Relaxed point defects in ScZrW2MoC5 (Pm)

Each is one defect in a periodic cell, named by the atoms that it adds and removes. Nearby atoms may have rearranged, and its site needn't be the most stable one. Unless it was free, the lattice is the bulk crystal's, which may come from another functional.

Cu in place of one Sc atom (C40CuMo8Sc7W16Zr8), relaxed in LDA:
80
Lattice="0.0015 0 -13.3698 5.2538 -6.072 13.3701 -5.2569 -6.072 13.3695" pbc="T T T"
Cu 0 0 -10.625
C 0.859 -1.494 -9.276
Mo -0.876 -1.52 -8.061
C 0.88 -1.517 -6.681
W 1.748 -3.038 -5.301
W -0.87 -1.516 -5.298
C -1.743 -3.037 -4.077
C 0.868 -1.52 -4.066
Zr -2.628 -4.554 -2.646
Zr 2.628 -4.555 -2.647
Sc 0 -3.038 -2.639
Sc 0 0 -2.632
C -0.873 -4.557 -1.237
C 1.747 -3.036 -1.247
C -0.876 -1.525 -1.238
W -1.75 -6.072 0.004
Mo 0.875 -4.553 0.006
W -1.757 -3.043 -0.001
Mo 0.877 -1.523 -0.005
C -3.566 -6.072 1.234
C -0.846 -1.479 1.23
C 1.761 -6.072 1.251
C -0.881 -4.548 1.253
C 1.743 -3.037 1.251
Sc -0.001 -6.072 2.642
Zr -2.675 -4.574 2.643
Zr 2.679 -4.572 2.637
Sc 0 -3 2.641
C 0.883 -7.596 4.068
C -1.763 -6.072 4.069
C 3.541 -6.072 4.095
C 0.883 -4.548 4.068
C -1.745 -3.036 4.07
Mo -0.88 -7.59 5.291
W -3.503 -6.072 5.305
W 1.753 -6.072 5.287
Mo -0.88 -4.554 5.291
W 1.754 -3.037 5.29
C -1.763 -9.106 6.687
C 0.885 -7.589 6.68
C -1.761 -6.072 6.688
C 3.497 -6.072 6.688
C 0.885 -4.555 6.68
C -1.763 -3.038 6.687
W 1.746 -9.106 8.069
W -0.874 -7.588 8.065
W -3.514 -6.072 8.073
W 1.746 -6.072 8.067
W -0.874 -4.556 8.065
C -1.745 -9.107 9.293
C 0.866 -7.589 9.298
C -1.744 -6.072 9.293
C 3.511 -6.072 9.296
C 0.866 -4.555 9.298
Sc -0.001 -9.106 10.731
Zr -2.629 -7.59 10.724
Zr 2.626 -7.589 10.723
Sc -0.003 -6.072 10.733
C -0.878 -10.619 12.132
C 1.745 -9.108 12.123
C -0.874 -7.587 12.133
C -3.507 -6.072 12.131
C 1.743 -6.072 12.124
Mo 0.876 -10.621 13.365
W -1.759 -9.101 13.369
Mo 0.874 -7.591 13.375
W 3.495 -6.072 13.365
C -0.847 -10.666 14.599
C 1.742 -9.107 14.621
C -0.883 -7.596 14.623
Sc -0.002 -9.144 16.011
Zr -2.677 -7.57 16.012
Zr 2.678 -7.572 16.006
C -1.747 -9.108 17.44
C 0.856 -10.65 17.463
Mo -0.879 -10.624 18.679
W 1.752 -9.107 18.66
C 0.877 -10.627 20.059
W -0.873 -10.628 21.442
C 0.865 -10.624 22.674

Cu in place of one Zr atom (C40CuMo8Sc8W16Zr7), relaxed in LDA:
80
Lattice="0.0015 0 -13.3698 5.2538 -6.072 13.3701 -5.2569 -6.072 13.3695" pbc="T T T"
C 0.88 -1.511 -9.299
Mo -0.874 -1.523 -8.078
C -1.756 -3.037 -6.679
C 0.884 -1.518 -6.684
W 1.749 -3.035 -5.303
W -0.868 -1.515 -5.301
C -1.739 -3.032 -4.071
C 0.87 -1.517 -4.071
Zr -2.623 -4.552 -2.634
Zr 2.627 -4.552 -2.638
Sc 0.003 -3.033 -2.634
C -0.863 -4.552 -1.233
C 1.748 -3.034 -1.232
C -0.869 -1.515 -1.244
W -1.745 -6.073 0.005
W 3.507 -6.073 0.009
Mo 0.883 -4.552 0.017
W -1.745 -3.031 0.005
Mo 0.874 -1.516 0.004
C -3.469 -6.009 1.237
C -0.941 -4.552 1.241
C 1.746 -6.081 1.255
C 1.746 -3.023 1.255
C -0.87 -1.52 1.253
Sc -5.206 -6.042 2.641
Sc -0.042 -6.042 2.647
Zr 2.631 -4.552 2.64
Sc -0.042 -3.063 2.647
Cu -2.621 -4.552 2.718
C 0.879 -7.594 4.07
C 3.513 -6.078 4.071
C -1.772 -6.027 4.092
C 0.87 -4.552 4.069
C -1.772 -3.077 4.092
Mo -0.876 -7.581 5.292
W -3.498 -6.068 5.297
W 1.755 -6.074 5.287
Mo -0.875 -4.552 5.308
W 1.755 -3.031 5.287
C -1.754 -9.105 6.681
C 0.882 -7.587 6.686
C -1.758 -6.067 6.691
C 3.501 -6.071 6.681
C 0.886 -4.552 6.687
W 1.749 -9.109 8.071
W -0.869 -7.59 8.069
W -3.506 -6.067 8.07
W 1.747 -6.069 8.066
W -0.874 -4.552 8.073
C -1.742 -9.108 9.293
C 0.869 -7.588 9.299
C -1.741 -6.072 9.299
C 3.513 -6.069 9.293
C 0.87 -4.552 9.3
Sc 0.001 -9.108 10.731
Zr -2.626 -7.589 10.728
Zr 2.629 -7.588 10.728
Sc 0.002 -6.071 10.735
C -0.876 -10.624 12.127
C 1.744 -9.102 12.133
C -0.871 -7.589 12.126
C -3.512 -6.074 12.133
C 1.746 -6.07 12.138
Mo 0.869 -10.624 13.368
W -1.75 -9.104 13.379
Mo 0.873 -7.589 13.374
C -0.858 -10.624 14.624
C 1.785 -9.168 14.607
C -0.871 -7.585 14.623
Sc 0.048 -9.134 16.011
Zr 2.629 -7.661 16.008
Zr -2.627 -7.516 16.008
C -1.744 -9.099 17.441
C 0.921 -10.624 17.458
Mo -0.878 -10.624 18.651
W 1.755 -9.109 18.667
C 0.884 -10.624 20.055
W -0.872 -10.624 21.434
C 0.868 -10.624 22.67
Sc -0.001 -12.14 24.101

Cu in place of one W atom (C40CuMo8Sc8W15Zr8), relaxed in LDA:
80
Lattice="0.0015 0 -13.3698 5.2538 -6.072 13.3701 -5.2569 -6.072 13.3695" pbc="T T T"
C 0.882 -1.508 -9.263
Mo -0.882 -1.53 -8.071
C 0.821 -1.619 -6.76
W 1.731 -3.043 -5.294
W -0.865 -1.53 -5.294
C -1.741 -3.031 -4.081
C 0.85 -1.556 -4.1
Zr -2.622 -4.549 -2.664
Zr 2.632 -4.553 -2.635
Sc -0.001 -3.042 -2.607
C -0.872 -4.551 -1.246
C 1.752 -3.03 -1.246
C -0.869 -1.513 -1.247
W -1.754 -6.07 0
W 3.51 -6.07 0.002
Mo 0.877 -4.549 0.002
W -1.751 -3.036 0.002
Mo 0.881 -1.512 -0.002
C 1.748 -6.07 1.24
C -0.875 -4.551 1.247
C 1.75 -3.027 1.246
C -0.865 -1.514 1.246
C -3.507 -6.07 1.253
Sc 0.001 -6.07 2.647
Zr 2.632 -4.552 2.645
Sc -5.25 -6.07 2.667
Zr -2.628 -4.554 2.666
Sc 0.003 -3.031 2.652
C 0.878 -7.587 4.064
C -1.758 -6.07 4.106
C 3.514 -6.07 4.068
C 0.878 -4.554 4.064
C -1.746 -3.034 4.068
Mo -0.87 -7.58 5.299
W 1.766 -6.07 5.287
Mo -0.87 -4.56 5.299
W 1.753 -3.048 5.296
W -3.497 -6.07 5.43
C -1.648 -6.07 6.619
C -1.765 -9.091 6.703
C 0.89 -7.573 6.67
C 3.496 -6.07 6.708
C 0.89 -4.567 6.67
C -1.765 -3.049 6.703
W 1.73 -9.097 8.076
W -0.852 -7.576 8.065
W 1.746 -6.07 8.06
W -0.852 -4.565 8.065
Cu -3.498 -6.07 8.24
C -1.743 -9.11 9.289
C 0.866 -7.595 9.303
C -1.695 -6.07 9.268
C 3.526 -6.07 9.296
C 0.866 -4.546 9.303
Zr -2.624 -7.592 10.706
Zr 2.631 -7.588 10.735
Sc 5.252 -6.07 10.717
Sc -0.003 -9.098 10.763
Sc 0.015 -6.07 10.751
C -0.87 -10.628 12.123
C 1.751 -9.111 12.123
C -0.873 -7.589 12.124
C -3.505 -6.07 12.113
C 1.745 -6.07 12.129
Mo 0.879 -10.629 13.368
W -1.752 -9.105 13.372
Mo 0.875 -7.592 13.372
C -0.867 -10.626 14.616
C 1.748 -9.113 14.616
C -0.877 -7.589 14.617
Sc 0.002 -9.11 16.021
Zr -2.63 -7.586 16.036
Zr 2.63 -7.589 16.014
C -1.747 -9.107 17.438
C 0.879 -10.633 17.477
Mo -0.885 -10.611 18.669
W 1.751 -9.093 18.666
C 0.818 -10.521 19.979
W -0.868 -10.611 21.445
C 0.847 -10.584 22.639

Cu in place of one Mo atom (C40CuMo7Sc8W16Zr8), relaxed in LDA:
80
Lattice="0.0015 0 -13.3698 5.2538 -6.072 13.3701 -5.2569 -6.072 13.3695" pbc="T T T"
Sc 0.003 -0.001 -10.727
C 0.875 -1.512 -9.289
Mo -0.895 -1.511 -8.071
C 0.87 -1.528 -6.696
C -1.82 -2.937 -6.61
W 1.744 -3.041 -5.295
W -0.876 -1.509 -5.298
C -1.741 -3.045 -4.1
C 0.867 -1.516 -4.054
Zr -2.623 -4.554 -2.666
Sc -0.001 -3.036 -2.653
Zr 2.624 -4.554 -2.646
Sc 0 0.001 -2.636
C -0.869 -4.554 -1.246
C 1.746 -3.032 -1.242
C -0.87 -1.523 -1.238
W -1.745 -6.068 0.004
Mo 0.874 -4.554 0.007
W -1.745 -3.04 0.004
Mo 0.878 -1.516 0.004
C -3.507 -6.067 1.249
C 1.744 -6.075 1.249
C 1.744 -3.033 1.249
C -0.865 -4.554 1.264
C -0.864 -1.522 1.252
Zr 2.643 -4.554 2.629
Sc 0.002 -6.074 2.665
Zr -2.635 -4.554 2.657
Sc 0.002 -3.034 2.665
C 0.873 -7.596 4.081
C -1.769 -6.106 4.106
C 3.503 -6.078 4.076
C 0.924 -4.554 4.105
C -1.769 -3.002 4.106
Cu -0.866 -4.554 5.127
Mo -0.897 -7.597 5.299
W -3.505 -6.088 5.29
W 1.767 -6.062 5.304
W 1.767 -3.046 5.304
C 0.869 -7.58 6.674
C 3.495 -6.059 6.709
C -1.822 -6.171 6.76
C 0.983 -4.554 6.755
W -0.88 -4.554 7.946
W 1.732 -9.099 8.075
W -0.878 -7.599 8.072
W -3.523 -6.081 8.074
W 1.742 -6.067 8.075
C -1.745 -9.109 9.307
C 0.865 -7.592 9.316
C -1.743 -6.063 9.27
C 3.511 -6.071 9.307
C 0.853 -4.554 9.277
Sc -0.001 -9.109 10.734
Zr -2.629 -7.585 10.719
Zr 2.627 -7.595 10.72
Sc -0.003 -6.072 10.717
C -0.878 -10.626 12.136
C 1.753 -9.112 12.127
C -0.872 -7.585 12.131
C -3.502 -6.068 12.127
C 1.745 -6.076 12.127
Mo 0.881 -10.626 13.377
W -1.752 -9.105 13.372
Mo 0.877 -7.592 13.374
W 3.503 -6.075 13.372
C -0.874 -10.626 14.619
C 1.747 -9.113 14.619
C -0.866 -7.586 14.622
Sc 0 -9.107 16.013
Zr -2.628 -7.595 15.981
Zr 2.628 -7.585 15.982
C 0.881 -10.626 17.446
C -1.754 -9.102 17.445
Mo -0.89 -10.626 18.68
W 1.749 -9.092 18.66
C 0.872 -10.626 20.038
C -1.762 -9.121 20.078
W -0.865 -10.626 21.449
C 0.867 -10.626 22.684

Cu in place of one C atom (C39CuMo8Sc8W16Zr8), relaxed in LDA:
80
Lattice="0.0015 0 -13.3698 5.2538 -6.072 13.3701 -5.2569 -6.072 13.3695" pbc="T T T"
C 0.847 -1.519 -9.343
Mo -0.913 -1.506 -8.073
C -1.742 -3.009 -6.682
C 0.836 -1.509 -6.679
W 1.761 -3.022 -5.294
W -0.891 -1.513 -5.287
C -1.736 -3.025 -4.038
C 0.853 -1.514 -4.039
Zr -2.624 -4.56 -2.643
Zr 2.628 -4.554 -2.624
Sc 0.003 -3.032 -2.614
C -0.871 -4.562 -1.238
C 1.751 -3.029 -1.23
C -0.873 -1.517 -1.229
W -1.751 -6.072 0.012
W 3.496 -6.072 0.004
Mo 0.868 -4.556 0.011
W -1.748 -3.047 0.005
Mo 0.885 -1.515 0.004
C -3.509 -6.072 1.247
C 1.726 -6.072 1.248
C 1.757 -3.015 1.248
C -0.87 -1.517 1.23
C -0.87 -4.562 1.253
Sc 5.242 -6.072 2.616
Zr -2.628 -4.556 2.639
Zr 2.634 -4.557 2.618
Sc 0.001 -3.034 2.611
Sc 0.003 -6.072 2.654
C 0.905 -7.622 4.046
C 0.905 -4.523 4.046
C -1.743 -3.009 4.029
C 3.478 -6.072 4.057
C -1.765 -6.072 4.36
Mo -0.776 -7.759 5.224
W -3.708 -6.072 5.213
Mo -0.776 -4.385 5.224
W 1.757 -6.072 5.297
W 1.776 -3.019 5.294
Cu -1.741 -6.072 6.536
C 0.915 -7.631 6.689
C 3.471 -6.072 6.689
C 0.915 -4.513 6.689
W 1.759 -9.122 8.076
W -0.827 -7.668 8.127
W -3.596 -6.072 8.123
W 1.75 -6.072 8.071
W -0.827 -4.476 8.127
C -1.743 -6.072 9.242
C -1.738 -9.119 9.331
C 0.881 -7.611 9.322
C 3.494 -6.072 9.315
C 0.881 -4.533 9.322
Zr -2.626 -7.584 10.726
Zr 2.626 -7.59 10.746
Sc -0.004 -6.072 10.731
Sc 5.248 -6.072 10.749
Sc 0.001 -9.112 10.756
C -0.874 -10.627 12.141
C 1.749 -9.115 12.139
C -0.872 -7.582 12.132
C -3.505 -6.072 12.131
C 1.733 -6.072 12.137
Mo 0.884 -10.629 13.374
W -1.75 -9.097 13.375
Mo 0.867 -7.588 13.381
C -0.871 -10.627 14.599
C 1.756 -9.129 14.617
C -0.871 -7.582 14.623
Sc -0.001 -9.11 15.981
Zr -2.629 -7.588 16.009
Zr 2.632 -7.587 15.988
C 0.844 -10.625 17.397
C -1.745 -9.135 17.399
Mo -0.916 -10.638 18.667
W 1.774 -9.125 18.664
C 0.833 -10.635 20.061
C -1.745 -9.135 20.058
W -0.894 -10.631 21.452
C 0.85 -10.63 22.701
